Relaxed structures: Im-3m Mo(110) on F-43m AlSb(110)

4 cells of Mo(110) on 1 of AlSb(110), with [1-10] along [1-10]; the film is strained by −2.1% and −2.1% in the plane and +1.5% along its normal. The learned potential PET-MAD placed the film on the substrate, for up to three pairs of terminations. DFT then relaxed up to 6 Å on each side of the interface, with the rest of the substrate held and the rest of the film rigid, and the same atoms of each slab alone.

The slab of F-43m AlSb(110) alone (11 Al and 11 Sb atoms), relaxed in r2SCAN+rVV10:
22
Lattice="4.3594 0 0 0 6.1652 0 0 0 35.84" pbc="T T F"
Sb 2.175 1.735 6.778
Al 4.353 0.486 7.588
Al 2.182 3.056 9.105
Sb 0.002 4.606 9.244
Al 4.359 0.02 11.403
Sb 2.181 1.57 11.358
Al 2.18 3.083 13.561
Sb 0 4.624 13.561
Al 0 0 15.74
Sb 2.18 1.541 15.74
Al 2.18 3.083 17.92
Sb 0 4.624 17.92
Al 0 0 20.1
Sb 2.18 1.541 20.1
Al 2.18 3.083 22.279
Sb 0 4.624 22.279
Al 4.354 0.018 24.433
Sb 2.176 1.566 24.481
Sb 4.353 4.603 26.596
Al 2.172 3.054 26.734
Al 4.345 0.483 28.249
Sb 2.167 1.731 29.062

The strained slab of Im-3m Mo(110) alone (24 Mo atoms), relaxed in r2SCAN+rVV10:
24
Lattice="4.3594 0 0 0 6.1652 0 0 0 25.6" pbc="T T F"
Mo 4.343 1.52 7.229
Mo 2.163 3.061 7.228
Mo 4.342 4.602 7.228
Mo 2.163 6.143 7.229
Mo 2.163 1.521 9.404
Mo 4.342 3.062 9.404
Mo 2.163 4.603 9.404
Mo 4.342 6.144 9.404
Mo 4.343 1.521 11.668
Mo 2.163 3.062 11.668
Mo 4.343 4.603 11.668
Mo 2.163 6.144 11.668
Mo 2.163 1.522 13.923
Mo 4.343 3.063 13.923
Mo 2.163 4.604 13.923
Mo 4.343 6.146 13.923
Mo 4.343 1.518 16.178
Mo 2.164 3.06 16.178
Mo 4.343 4.601 16.178
Mo 2.164 6.142 16.178
Mo 2.162 1.52 18.363
Mo 4.342 3.061 18.363
Mo 2.162 4.602 18.363
Mo 4.342 6.144 18.363
